Relaxed point defects in HfO2 (P21/c)

Each is one defect in a periodic cell, named by the atoms that it adds and removes. Nearby atoms may have rearranged, and its site needn't be the most stable one. Unless it was free, the lattice is the bulk crystal's, which may come from another functional.

One interstitial P atom (Hf24O48P, charge +3), loosely relaxed in r2SCAN:
73
Lattice="5.9795 -5.1809 -5.2321 5.9795 5.1809 -5.2321 3.3849 0 10.4436" pbc="T T T"
O 8.488 0.887 -7.014
Hf 10.212 -0.224 -6.74
Hf 7.323 -2.802 -6.302
O 9.11 -1.869 -6.095
O 10.943 1.4 -5.412
O 11.423 -1.271 -5.113
O 6.236 -1.242 -5.08
O 6.246 3.91 -5.132
O 8.055 -3.443 -4.381
P 9.235 0.314 -4.389
O 8.158 1.517 -4.448
Hf 9.855 -2.552 -4.197
Hf 4.684 -2.407 -4.095
Hf 12.152 0.182 -3.776
Hf 6.558 0.204 -3.607
O 8.494 -0.815 -3.513
O 10.123 1.024 -3.159
O 5.351 -3.858 -2.732
O 5.195 1.37 -2.691
O 10.77 -1.404 -2.512
O 5.775 -1.326 -2.477
O 5.827 3.841 -2.516
O 7.589 0.86 -1.868
O 12.597 0.869 -1.877
O 7.664 -4.326 -1.818
O 2.449 0.82 -1.77
Hf 4.158 -0.193 -1.503
Hf 14.46 -0.202 -1.524
Hf 9.341 -0.242 -1.424
Hf 6.513 -2.822 -1.127
Hf 6.481 2.401 -1.099
O 3.015 -1.708 -0.758
O 8.172 -1.692 -0.804
O 8.195 3.461 -0.807
O 10.03 1.275 -0.205
O 4.914 1.268 -0.106
O 5.4 -1.176 0.107
O 10.485 -1.247 0.131
O 7.253 -3.479 0.765
O 7.251 1.699 0.772
O 12.317 1.741 0.851
Hf 3.915 -2.175 1.038
Hf 8.959 -2.391 1.103
Hf 8.952 2.799 1.055
Hf 0.895 0.199 1.529
Hf 6.133 0.227 1.53
Hf 11.149 0.2 1.537
O 2.63 -0.884 1.803
O 7.775 -0.907 1.843
O 12.861 -0.832 1.814
O 7.771 4.279 1.817
O 9.543 -3.849 2.497
O 4.503 1.227 2.478
O 9.573 1.333 2.475
O 4.947 -1.493 2.725
O 10.09 -1.329 2.747
O 10.042 3.848 2.712
O 6.806 0.874 3.426
Hf 3.386 -0.225 3.703
Hf 8.523 -0.21 3.705
Hf 5.589 2.361 4.131
Hf 10.656 2.407 4.057
Hf 5.694 -2.73 4.251
O 7.274 3.506 4.422
O 7.362 -1.713 4.457
O 9.112 -3.931 5.111
O 4.023 1.261 5.095
O 9.153 1.292 5.141
O 4.535 -1.243 5.346
O 6.314 1.745 6.037
Hf 8.004 2.858 6.301
Hf 5.163 0.232 6.75
O 6.897 -0.85 7.038

One interstitial P atom (Hf24O48P, charge +5), loosely relaxed in r2SCAN:
73
Lattice="5.9795 -5.1809 -5.2321 5.9795 5.1809 -5.2321 3.3849 0 10.4436" pbc="T T T"
O 8.458 0.946 -6.998
Hf 10.098 -0.231 -6.712
Hf 7.23 2.403 -6.321
O 8.986 -1.778 -5.996
O 10.86 1.22 -5.311
O 6.236 -1.233 -5.168
O 11.333 -1.348 -5.138
O 6.219 3.974 -5.103
O 8.074 -3.672 -4.485
O 8.115 1.845 -4.443
Hf 9.846 -2.289 -4.077
Hf 9.927 2.69 -4.149
Hf 7.002 0.26 -3.791
Hf 12.044 0.183 -3.693
Hf 6.551 -4.972 -3.584
O 8.649 -0.856 -3.472
O 5.189 -3.82 -2.668
O 5.981 -1.433 -2.651
O 5.339 1.324 -2.704
O 10.451 1.317 -2.718
O 10.938 -1.319 -2.5
O 5.745 3.853 -2.498
O 7.595 -4.398 -1.872
O 7.615 0.828 -1.857
Hf 4.604 -0.333 -1.811
O 12.763 0.882 -1.839
Hf 9.359 -0.219 -1.508
Hf 14.443 -0.212 -1.544
O 2.431 0.739 -1.441
Hf 6.6 2.457 -1.165
Hf 6.533 -2.858 -1.063
O 8.248 3.444 -0.969
O 8.234 -1.78 -0.846
O 3.052 -1.313 -0.66
O 9.953 1.257 -0.119
O 5.481 -1.346 0.019
O 4.364 0.856 0.037
O 10.5 -1.252 0.112
P 2.864 0.219 0.058
O 7.019 1.719 0.695
O 7.244 -3.513 0.782
O 12.274 1.725 0.764
Hf 8.931 -2.377 1.073
Hf 8.896 2.771 1.063
O 2.699 -0.605 1.462
Hf 11.108 0.235 1.507
Hf 6.051 0.148 1.577
O 7.734 -0.879 1.798
O 12.828 -0.847 1.828
O 7.752 4.27 1.791
O 9.647 -3.839 2.509
O 4.437 1.378 2.527
O 9.514 1.364 2.491
O 4.846 -1.325 2.673
O 10.028 -1.289 2.694
O 10.06 3.848 2.715
O 6.736 0.87 3.408
Hf 8.454 -0.178 3.687
Hf 3.415 -0.105 3.707
Hf 5.567 -2.819 4.128
Hf 10.58 -2.671 4.089
Hf 5.585 2.4 4.16
O 7.265 -1.69 4.403
O 7.31 3.447 4.437
O 9.091 -3.885 5.136
O 4.029 1.24 5.128
O 9.159 1.294 5.109
O 4.471 -1.253 5.34
O 6.31 1.683 6.12
Hf 8.004 -2.402 6.217
Hf 7.973 2.801 6.303
Hf 5.101 0.144 6.732
O 6.876 -0.901 7.087

One interstitial P atom (Hf24O48P, charge -2, atomic moments summing to 0.7 μB), loosely relaxed in r2SCAN:
73
Lattice="5.9795 -5.1809 -5.2321 5.9795 5.1809 -5.2321 3.3849 0 10.4436" pbc="T T T"
O 8.471 0.893 -7.071
Hf 10.18 -0.233 -6.734
Hf 7.332 -2.859 -6.362
O 9.153 -1.969 -6.257
Hf 7.274 2.388 -6.305
O 11.035 1.292 -5.442
O 11.493 -1.344 -5.184
O 6.171 3.993 -5.174
O 6.24 -1.299 -5.13
O 8.1 -3.588 -4.566
P 9.122 0.05 -4.328
O 7.713 2.122 -4.299
Hf 9.793 -2.422 -4.219
Hf 9.71 2.785 -4.146
Hf 6.807 0.17 -3.689
Hf 11.96 0.204 -3.745
O 8.279 -1.521 -3.094
O 5.345 -3.85 -2.777
O 5.248 1.352 -2.71
O 10.568 1.493 -2.654
O 5.725 -1.327 -2.485
O 10.969 -1.345 -2.508
O 5.82 3.854 -2.541
O 7.662 -4.293 -1.852
O 2.456 0.746 -1.829
O 7.605 0.813 -1.835
O 12.761 0.859 -1.822
Hf 9.329 -0.238 -1.651
Hf 14.441 -0.217 -1.578
Hf 4.209 -0.241 -1.517
Hf 6.541 -2.775 -1.124
Hf 6.449 2.366 -1.136
O 8.211 3.414 -0.875
O 3.063 -1.791 -0.835
O 8.162 -1.625 -0.665
O 4.906 1.202 -0.128
O 9.995 1.227 -0.133
O 5.343 -1.277 0.13
O 10.525 -1.283 0.099
O 7.256 -3.493 0.79
O 7.208 1.682 0.77
O 12.309 1.719 0.79
Hf 8.925 -2.363 1.088
Hf 8.897 2.775 1.05
Hf 0.904 0.211 1.494
Hf 6.014 0.189 1.516
Hf 11.124 0.211 1.485
O 7.723 -0.901 1.844
O 2.681 -0.8 1.782
O 12.863 -0.84 1.759
O 7.73 4.291 1.765
O 9.576 -3.865 2.47
O 4.477 1.346 2.477
O 9.536 1.312 2.473
O 10.066 -1.338 2.709
O 10.037 3.816 2.692
O 4.957 -1.267 2.752
O 6.772 0.866 3.413
Hf 3.379 -0.212 3.679
Hf 8.483 -0.232 3.688
Hf 5.596 -2.79 4.143
Hf 5.593 2.375 4.123
O 7.315 -1.726 4.413
O 7.314 3.433 4.391
O 9.107 -3.91 5.067
O 4.027 1.247 5.087
O 9.076 1.22 5.089
O 4.501 -1.272 5.335
O 6.325 1.728 6.042
Hf 8.055 -2.399 6.295
Hf 8.058 2.82 6.305
Hf 5.162 0.193 6.72
O 6.871 -0.881 6.988

One interstitial P atom (Hf24O48P, atomic moments summing to 0.7 μB), loosely relaxed in r2SCAN:
73
Lattice="5.9795 -5.1809 -5.2321 5.9795 5.1809 -5.2321 3.3849 0 10.4436" pbc="T T T"
O 8.45 0.809 -7.048
Hf 10.186 -0.217 -6.755
Hf 7.301 -2.754 -6.288
Hf 7.319 2.351 -6.338
O 9.046 -1.725 -6.047
O 10.91 1.22 -5.36
O 6.181 -1.178 -5.158
O 11.341 -1.251 -5.1
O 6.222 3.927 -5.11
O 8.101 1.673 -4.499
O 7.827 -3.065 -4.287
Hf 9.893 2.678 -4.235
Hf 9.733 -2.287 -4.108
Hf 6.734 -4.938 -3.688
Hf 6.882 0.246 -3.723
Hf 12.039 0.196 -3.705
O 8.667 -0.726 -3.44
O 8.395 3.935 -3.296
O 5.262 -3.8 -2.71
O 5.319 1.344 -2.735
O 10.481 1.338 -2.742
O 5.835 -1.315 -2.547
O 10.927 -1.297 -2.489
O 5.756 3.869 -2.486
O 7.641 -4.372 -1.855
O 2.514 0.898 -1.78
O 7.63 0.904 -1.815
O 12.763 0.88 -1.813
Hf 4.249 -0.237 -1.544
Hf 9.349 -0.181 -1.53
Hf 14.473 -0.215 -1.529
Hf 6.505 -2.8 -1.138
Hf 6.451 2.39 -1.077
O 3.158 -1.911 -0.955
O 8.232 -1.752 -0.866
O 8.153 3.494 -0.749
O 4.892 1.305 -0.141
O 9.997 1.273 -0.131
O 5.541 -1.328 0.041
O 10.484 -1.249 0.116
O 7.229 -3.489 0.765
O 7.186 1.707 0.805
O 12.301 1.748 0.803
P 3.067 -0.104 0.859
Hf 8.906 -2.365 1.085
Hf 8.905 2.795 1.095
Hf 5.962 0.199 1.508
Hf 11.137 0.216 1.505
O 7.71 -0.878 1.789
O 12.859 -0.848 1.77
O 7.751 4.297 1.828
O 9.554 -3.838 2.501
O 9.552 1.333 2.483
O 4.444 1.416 2.546
O 4.903 -1.322 2.736
O 10.035 -1.326 2.711
O 10.066 3.851 2.732
O 6.731 0.87 3.406
Hf 8.455 -0.191 3.671
Hf 3.384 -0.221 3.785
Hf 5.602 -2.804 4.139
Hf 5.583 2.396 4.142
O 7.289 -1.706 4.406
O 7.305 3.461 4.41
O 9.096 -3.918 5.11
O 4.015 1.245 5.132
O 9.115 1.293 5.094
O 4.503 -1.251 5.361
O 6.315 1.737 6.035
Hf 8.047 -2.33 6.294
Hf 8.034 2.8 6.301
Hf 5.146 0.234 6.776
O 6.879 -0.829 7.017

One interstitial P atom (Hf24O48P, charge +2, atomic moments summing to 0.7 μB), loosely relaxed in r2SCAN:
73
Lattice="5.9795 -5.1809 -5.2321 5.9795 5.1809 -5.2321 3.3849 0 10.4436" pbc="T T T"
O 8.419 0.804 -6.991
Hf 10.122 -0.231 -6.7
Hf 7.293 2.358 -6.308
O 9.006 -1.741 -5.971
O 10.867 1.249 -5.32
O 6.252 -1.273 -5.116
O 11.38 -1.217 -5.104
O 6.157 3.889 -5.067
O 8.17 -3.589 -4.399
O 8.063 1.755 -4.378
Hf 9.865 2.67 -4.18
Hf 9.914 -2.291 -4.116
Hf 6.914 0.203 -3.706
Hf 12.064 0.219 -3.684
Hf 6.544 -5.005 -3.577
O 8.631 -0.892 -3.424
O 5.185 -3.812 -2.672
O 5.346 1.321 -2.732
O 10.459 1.304 -2.728
O 5.847 -1.349 -2.52
O 10.957 -1.329 -2.498
O 5.748 3.839 -2.457
O 7.572 -4.338 -1.855
O 7.646 0.849 -1.807
O 12.764 0.884 -1.794
O 2.53 0.956 -1.805
Hf 4.335 -0.189 -1.558
Hf 9.362 -0.217 -1.517
Hf 14.454 -0.224 -1.513
Hf 6.471 -2.791 -1.079
Hf 6.523 2.376 -1.09
O 3.101 -1.861 -0.866
O 8.212 3.489 -0.854
O 8.193 -1.741 -0.823
O 5.002 1.345 -0.123
O 10.004 1.269 -0.13
O 5.402 -1.257 0.1
O 10.486 -1.251 0.112
P 2.711 0.118 0.273
O 7.202 -3.45 0.797
O 7.246 1.741 0.805
O 12.29 1.748 0.812
Hf 8.911 -2.361 1.079
Hf 8.947 2.811 1.085
Hf 6.051 0.231 1.508
Hf 11.133 0.226 1.508
O 2.598 -0.772 1.673
O 7.734 -0.864 1.798
O 12.858 -0.862 1.813
O 7.782 4.321 1.816
O 9.556 -3.829 2.516
O 4.434 1.34 2.481
O 9.559 1.35 2.489
O 4.854 -1.335 2.7
O 10.037 -1.319 2.708
O 10.077 3.865 2.762
O 6.741 0.867 3.408
Hf 3.389 -0.16 3.739
Hf 8.461 -0.192 3.689
Hf 5.582 -2.794 4.136
Hf 10.628 -2.724 4.086
Hf 5.587 2.378 4.143
O 7.3 -1.702 4.42
O 7.291 3.445 4.418
O 9.126 1.232 5.117
O 3.993 1.257 5.117
O 9.14 -3.908 5.161
O 4.523 -1.232 5.344
O 6.294 1.712 6.027
Hf 8.004 -2.329 6.308
Hf 7.996 2.753 6.311
Hf 5.133 0.213 6.771
O 6.882 -0.824 7.048

One interstitial P atom (Hf24O48P, charge +4, atomic moments summing to 0.7 μB), loosely relaxed in r2SCAN:
73
Lattice="5.9795 -5.1809 -5.2321 5.9795 5.1809 -5.2321 3.3849 0 10.4436" pbc="T T T"
O 8.474 0.954 -7.013
Hf 10.134 -0.216 -6.739
Hf 7.238 2.397 -6.308
O 9.004 -1.739 -6.018
O 10.855 1.235 -5.325
O 11.345 -1.334 -5.155
O 6.243 -1.246 -5.16
O 6.156 3.899 -5.101
O 8.099 -3.517 -4.423
O 8.106 1.832 -4.43
Hf 9.839 -2.296 -4.092
Hf 9.913 2.717 -4.144
Hf 6.986 0.245 -3.771
Hf 6.638 -5.001 -3.65
Hf 12.037 0.19 -3.704
O 8.657 -0.84 -3.471
O 5.233 -3.831 -2.704
O 5.335 1.324 -2.687
O 10.452 1.323 -2.723
O 5.954 -1.409 -2.629
O 10.94 -1.313 -2.505
O 5.763 3.854 -2.518
O 7.626 0.836 -1.85
O 7.594 -4.409 -1.847
Hf 4.54 -0.315 -1.768
O 12.763 0.879 -1.844
Hf 9.363 -0.22 -1.515
Hf 14.44 -0.222 -1.538
O 2.495 0.797 -1.529
Hf 6.599 2.465 -1.173
Hf 6.526 -2.858 -1.088
O 8.259 3.431 -0.953
O 8.23 -1.779 -0.855
O 3.018 -1.362 -0.658
O 9.96 1.257 -0.117
O 5.475 -1.339 0.021
O 10.494 -1.253 0.112
P 2.708 0.208 0.064
O 4.284 0.826 0.062
O 7.001 1.721 0.691
O 7.231 -3.5 0.78
O 12.294 1.713 0.762
Hf 8.923 -2.378 1.069
Hf 8.898 2.776 1.065
Hf 11.114 0.235 1.508
O 2.761 -0.625 1.577
Hf 6.029 0.148 1.569
O 7.733 -0.872 1.789
O 12.822 -0.858 1.82
O 7.749 4.273 1.783
O 9.634 -3.833 2.504
O 4.455 1.383 2.537
O 9.517 1.363 2.49
O 4.896 -1.336 2.694
O 10.03 -1.286 2.697
O 10.054 3.85 2.728
O 6.743 0.87 3.403
Hf 8.451 -0.187 3.686
Hf 3.415 -0.117 3.698
Hf 5.58 -2.822 4.133
Hf 10.61 -2.667 4.09
Hf 5.576 2.392 4.154
O 7.281 -1.702 4.405
O 7.284 3.449 4.43
O 9.117 -3.905 5.115
O 4.019 1.24 5.13
O 9.155 1.264 5.114
O 4.477 -1.257 5.353
O 6.31 1.668 6.094
Hf 8.03 -2.41 6.233
Hf 7.973 2.796 6.306
Hf 5.105 0.156 6.747
O 6.869 -0.92 7.085

One interstitial Co atom (CoHf24O48, charge +3, atomic moments summing to 2 μB), loosely relaxed in r2SCAN:
73
Lattice="5.9795 -5.1809 -5.2321 5.9795 5.1809 -5.2321 3.3849 0 10.4436" pbc="T T T"
O 8.462 0.902 -7.021
Hf 10.125 -0.223 -6.711
Hf 7.245 2.356 -6.338
O 8.992 -1.754 -6.017
O 10.846 1.255 -5.32
O 6.245 -1.257 -5.152
O 11.34 -1.268 -5.118
O 6.255 3.962 -5.102
O 8.099 1.756 -4.454
O 8.075 -3.597 -4.445
Hf 9.847 -2.355 -4.133
Hf 9.862 2.707 -4.128
Hf 6.967 0.221 -3.762
Hf 12.031 0.193 -3.699
Hf 6.606 -4.969 -3.547
O 8.632 -0.899 -3.452
O 5.366 1.333 -2.769
O 5.204 -3.804 -2.662
O 10.443 1.307 -2.726
O 5.91 -1.379 -2.581
O 10.936 -1.349 -2.506
O 5.747 3.847 -2.471
O 7.596 -4.339 -1.834
O 7.623 0.841 -1.834
O 12.752 0.871 -1.818
Hf 4.508 -0.214 -1.697
O 2.55 0.809 -1.663
Hf 9.353 -0.23 -1.524
Hf 14.447 -0.212 -1.544
Hf 6.482 -2.816 -1.06
Hf 6.495 2.38 -1.093
O 8.191 3.456 -0.89
O 8.192 -1.745 -0.819
O 3.037 -1.578 -0.79
O 4.845 1.212 -0.134
O 9.985 1.256 -0.133
Co 2.577 0.005 0
O 5.39 -1.28 0.058
O 10.49 -1.257 0.105
O 7.207 -3.474 0.801
O 7.172 1.738 0.779
O 12.287 1.741 0.787
Hf 8.918 -2.371 1.074
Hf 8.913 2.797 1.059
Hf 6.029 0.209 1.516
Hf 11.123 0.229 1.495
O 2.585 -0.806 1.654
O 7.725 -0.871 1.787
O 12.851 -0.844 1.807
O 7.764 4.309 1.796
O 9.621 -3.841 2.513
O 4.426 1.327 2.484
O 9.541 1.348 2.476
O 4.875 -1.34 2.69
O 10.034 -1.308 2.698
O 10.071 3.854 2.723
O 6.734 0.871 3.405
Hf 3.385 -0.168 3.704
Hf 8.447 -0.195 3.67
Hf 5.579 -2.811 4.13
Hf 10.617 -2.709 4.098
Hf 5.583 2.381 4.145
O 7.289 -1.707 4.402
O 7.32 3.443 4.424
O 9.11 -3.905 5.143
O 4.015 1.244 5.108
O 9.139 1.266 5.089
O 4.5 -1.246 5.329
O 6.306 1.719 6.09
Hf 8.016 -2.367 6.262
Hf 8 2.8 6.296
Hf 5.131 0.168 6.733
O 6.899 -0.847 7.039

One interstitial Co atom (CoHf24O48, charge +1, atomic moments summing to 2 μB), loosely relaxed in r2SCAN:
73
Lattice="5.9795 -5.1809 -5.2321 5.9795 5.1809 -5.2321 3.3849 0 10.4436" pbc="T T T"
O 8.446 0.845 -7.032
Hf 10.15 -0.224 -6.727
Hf 7.268 -2.78 -6.322
Hf 7.283 2.352 -6.345
O 9.002 -1.74 -6.026
O 10.839 1.245 -5.327
O 6.226 -1.252 -5.15
O 11.328 -1.263 -5.112
O 6.234 3.934 -5.11
O 8.062 1.732 -4.453
O 8.012 -3.46 -4.389
Hf 9.794 2.773 -4.155
Hf 9.782 -2.361 -4.136
Hf 6.915 0.217 -3.749
Hf 11.994 0.208 -3.704
Hf 6.709 -4.973 -3.569
O 8.617 -0.857 -3.445
O 5.337 1.332 -2.771
O 5.223 -3.819 -2.681
O 10.417 1.331 -2.737
O 5.861 -1.366 -2.563
O 10.906 -1.343 -2.508
O 5.749 3.843 -2.475
O 7.583 -4.333 -1.78
O 2.552 0.891 -1.834
O 7.606 0.854 -1.823
O 12.722 0.855 -1.812
Hf 4.375 -0.212 -1.672
Hf 9.333 -0.218 -1.531
Hf 14.441 -0.213 -1.544
Hf 6.441 -2.803 -1.067
Hf 6.458 2.374 -1.085
O 3.077 -1.737 -0.863
O 8.171 -1.738 -0.823
O 8.16 3.454 -0.822
O 4.858 1.242 -0.138
O 9.974 1.254 -0.134
Co 2.54 -0.013 -0.011
O 5.383 -1.266 0.074
O 10.476 -1.26 0.099
O 7.179 -3.455 0.815
O 7.171 1.728 0.795
O 12.277 1.734 0.791
Hf 8.903 -2.376 1.074
Hf 8.9 2.804 1.072
Hf 6.009 0.207 1.509
Hf 11.118 0.211 1.496
O 2.552 -0.899 1.82
O 7.727 -0.862 1.779
O 12.846 -0.859 1.788
O 7.737 4.312 1.798
O 9.564 -3.854 2.5
O 4.414 1.322 2.48
O 9.543 1.336 2.473
O 4.906 -1.333 2.699
O 10.031 -1.337 2.702
O 10.056 3.852 2.716
O 6.733 0.863 3.401
Hf 3.353 -0.214 3.699
Hf 8.455 -0.215 3.67
Hf 5.566 -2.811 4.124
Hf 5.57 2.372 4.126
O 7.291 -1.732 4.384
O 7.302 3.446 4.404
O 9.084 -3.92 5.126
O 4.001 1.25 5.104
O 9.12 1.257 5.078
O 4.491 -1.255 5.326
O 6.309 1.723 6.02
Hf 8.027 -2.382 6.268
Hf 8.013 2.801 6.283
Hf 5.138 0.208 6.731
O 6.888 -0.85 6.977

One interstitial Co atom (CoHf24O48, charge -1), loosely relaxed in r2SCAN:
73
Lattice="5.9795 -5.1809 -5.2321 5.9795 5.1809 -5.2321 3.3849 0 10.4436" pbc="T T T"
O 8.441 0.791 -7.026
Hf 10.205 -0.21 -6.758
Hf 7.303 -2.787 -6.323
Hf 7.31 2.347 -6.322
O 9.049 -1.733 -6.037
O 10.879 1.239 -5.359
O 6.229 -1.239 -5.131
O 11.361 -1.242 -5.113
O 6.215 3.907 -5.121
O 7.979 -3.327 -4.354
O 8.045 1.742 -4.443
Hf 9.783 -2.276 -4.11
Hf 6.866 0.248 -3.703
Hf 11.998 0.249 -3.711
O 8.609 -0.784 -3.434
O 5.278 -3.843 -2.73
O 5.3 1.343 -2.706
O 10.446 1.381 -2.745
O 5.81 -1.337 -2.542
O 10.921 -1.274 -2.493
O 5.776 3.845 -2.489
O 7.63 -4.346 -1.823
O 2.49 0.896 -1.839
O 7.614 0.885 -1.806
O 12.751 0.885 -1.82
Hf 4.176 -0.248 -1.496
Hf 9.339 -0.183 -1.537
Hf 14.462 -0.215 -1.54
Hf 6.465 -2.805 -1.132
Hf 6.434 2.372 -1.065
O 3.126 -1.913 -0.96
O 8.222 -1.748 -0.861
O 8.146 3.455 -0.794
O 4.81 1.26 -0.073
O 9.984 1.258 -0.123
O 5.552 -1.338 0.042
O 10.487 -1.252 0.112
O 7.222 -3.483 0.771
O 7.161 1.709 0.798
O 12.299 1.72 0.808
Co 3.363 0.358 0.878
Hf 3.847 -2.302 0.997
Hf 8.903 -2.375 1.067
Hf 8.878 2.799 1.087
Hf 0.864 0.202 1.529
Hf 5.948 0.171 1.532
Hf 11.13 0.211 1.515
O 7.725 -0.897 1.803
O 12.85 -0.868 1.781
O 7.726 4.307 1.81
O 2.513 -0.997 1.87
O 9.543 -3.844 2.484
O 9.547 1.329 2.485
O 4.459 1.427 2.571
O 10.045 -1.342 2.714
O 10.044 3.846 2.725
O 4.955 -1.323 2.777
O 6.755 0.871 3.417
Hf 3.366 -0.228 3.718
Hf 8.455 -0.218 3.679
Hf 5.58 -2.809 4.141
Hf 5.586 2.389 4.149
O 7.299 -1.723 4.419
O 7.301 3.467 4.411
O 9.122 -3.924 5.086
O 4.016 1.241 5.128
O 9.1 1.25 5.107
O 4.477 -1.272 5.353
O 6.321 1.728 6.025
Hf 8.047 -2.356 6.308
Hf 8.042 2.801 6.311
Hf 5.138 0.218 6.745
O 6.853 -0.863 7.004

One interstitial Co atom (CoHf24O48, atomic moments summing to 1.1 μB), loosely relaxed in r2SCAN:
73
Lattice="5.9795 -5.1809 -5.2321 5.9795 5.1809 -5.2321 3.3849 0 10.4436" pbc="T T T"
O 8.489 0.829 -7.006
Hf 10.248 -0.277 -6.799
Hf 7.314 -2.836 -6.324
Hf 7.3 2.369 -6.34
O 9.071 -1.81 -6.119
O 10.818 1.237 -5.367
O 11.518 -1.351 -5.212
O 6.231 3.925 -5.155
O 6.212 -1.274 -5.122
O 8.062 -3.465 -4.456
Co 9.366 0.365 -4.362
O 7.956 1.821 -4.357
Hf 9.831 -2.349 -4.215
Hf 11.971 0.145 -3.732
Hf 6.79 0.187 -3.678
O 8.478 -1.008 -3.385
O 10.372 1.326 -2.778
O 5.309 -3.865 -2.741
O 5.271 1.32 -2.734
O 5.831 3.811 -2.569
O 5.768 -1.356 -2.495
O 10.911 -1.352 -2.485
O 7.614 -4.326 -1.82
O 2.484 0.823 -1.814
O 7.619 0.799 -1.824
O 12.714 0.845 -1.839
Hf 14.447 -0.234 -1.567
Hf 9.335 -0.267 -1.503
Hf 4.216 -0.221 -1.532
Hf 6.446 -2.83 -1.087
Hf 6.479 2.349 -1.131
O 8.224 3.408 -0.869
O 8.154 -1.755 -0.803
O 3.056 -1.744 -0.814
O 4.895 1.233 -0.133
O 10.003 1.219 -0.141
O 5.377 -1.255 0.103
O 10.463 -1.287 0.118
O 7.165 -3.49 0.787
O 7.228 1.678 0.766
O 12.29 1.708 0.796
Hf 8.889 -2.409 1.083
Hf 3.798 -2.271 1.089
Hf 8.921 2.784 1.053
Hf 0.902 0.23 1.499
Hf 6.031 0.223 1.51
Hf 11.128 0.184 1.518
O 7.731 -0.898 1.8
O 12.853 -0.884 1.766
O 2.637 -0.804 1.785
O 7.737 4.264 1.786
O 9.548 -3.873 2.476
O 4.469 1.337 2.48
O 9.569 1.313 2.474
O 10.047 -1.358 2.718
O 4.937 -1.339 2.721
O 10.052 3.822 2.701
O 6.772 0.858 3.401
Hf 3.366 -0.208 3.689
Hf 8.476 -0.243 3.683
Hf 5.585 -2.825 4.126
Hf 5.583 2.348 4.128
O 7.294 -1.746 4.403
O 7.297 3.444 4.399
O 9.11 -3.938 5.087
O 4.007 1.238 5.1
O 9.115 1.24 5.078
O 4.514 -1.273 5.329
O 6.325 1.705 6.019
Hf 8.032 -2.397 6.296
Hf 8.052 2.797 6.273
Hf 5.152 0.196 6.733
O 6.87 -0.881 7.009

One interstitial Co atom (CoHf24O48, charge +2, atomic moments summing to 1 μB), loosely relaxed in r2SCAN:
73
Lattice="5.9795 -5.1809 -5.2321 5.9795 5.1809 -5.2321 3.3849 0 10.4436" pbc="T T T"
O 8.467 0.889 -7.025
Hf 10.146 -0.218 -6.719
Hf 7.258 -2.751 -6.332
Hf 7.267 2.358 -6.333
O 9.005 -1.743 -6.025
O 10.847 1.259 -5.325
O 6.245 -1.261 -5.148
O 11.342 -1.26 -5.116
O 6.236 3.94 -5.101
O 8.066 -3.548 -4.439
O 8.087 1.743 -4.446
Hf 9.825 -2.358 -4.139
Hf 9.835 2.75 -4.141
Hf 6.946 0.216 -3.752
Hf 12.017 0.205 -3.701
Hf 6.666 -4.972 -3.568
O 8.626 -0.888 -3.447
O 5.354 1.332 -2.767
O 5.224 -3.812 -2.674
O 10.434 1.32 -2.731
O 5.889 -1.372 -2.567
O 10.928 -1.345 -2.506
O 5.758 3.847 -2.474
O 7.591 -4.337 -1.805
O 7.62 0.844 -1.827
O 12.743 0.863 -1.813
Hf 4.448 -0.211 -1.673
O 2.551 0.823 -1.714
Hf 9.351 -0.225 -1.527
Hf 14.447 -0.215 -1.541
Hf 6.47 -2.808 -1.063
Hf 6.487 2.378 -1.09
O 8.192 3.454 -0.868
O 8.19 -1.743 -0.819
O 3.046 -1.631 -0.8
O 4.873 1.238 -0.138
O 9.986 1.256 -0.132
Co 2.57 0.002 -0.004
O 5.394 -1.267 0.067
O 10.49 -1.257 0.103
O 7.198 -3.461 0.811
O 7.184 1.738 0.788
O 12.288 1.74 0.789
Hf 8.919 -2.372 1.076
Hf 8.916 2.803 1.065
Hf 6.03 0.214 1.513
Hf 11.125 0.224 1.499
O 2.584 -0.822 1.704
O 7.734 -0.864 1.783
O 12.855 -0.847 1.8
O 7.756 4.314 1.795
O 9.603 -3.846 2.509
O 4.43 1.328 2.483
O 9.549 1.345 2.478
O 4.895 -1.336 2.694
O 10.043 -1.321 2.703
O 10.066 3.852 2.722
O 6.741 0.866 3.408
Hf 3.375 -0.181 3.695
Hf 8.459 -0.206 3.672
Hf 5.577 -2.81 4.127
Hf 5.58 2.376 4.138
O 7.298 -1.721 4.393
O 7.311 3.442 4.416
O 9.104 -3.916 5.136
O 4.01 1.246 5.105
O 9.135 1.259 5.087
O 4.506 -1.247 5.331
O 6.306 1.724 6.069
Hf 8.028 -2.374 6.266
Hf 8.009 2.801 6.294
Hf 5.142 0.181 6.741
O 6.904 -0.847 7.009
